Relaxed crystal structures

Na4Ca4La2O9 (Cmmm), relaxed in r2SCAN:
{"group": "Cmmm", "cell": {"a": 24.702, "b": 4.833, "c": 4.835}, "sites": [["O", "2a", 0, 0, 0], ["Na", "2b", 0.5, 0, 0], ["Na", "2d", 0, 0, 0.5], ["La", "4g", 0.0964, 0, 0], ["Na", "4h", 0.3885, 0, 0.5], ["O", "4g", 0.3982, 0, 0], ["O", "4h", 0.1, 0, 0.5], ["O", "4g", 0.1998, 0, 0], ["O", "4h", 0.2947, 0, 0.5], ["Ca", "4g", 0.2987, 0, 0], ["Ca", "4h", 0.2013, 0, 0.5]]}
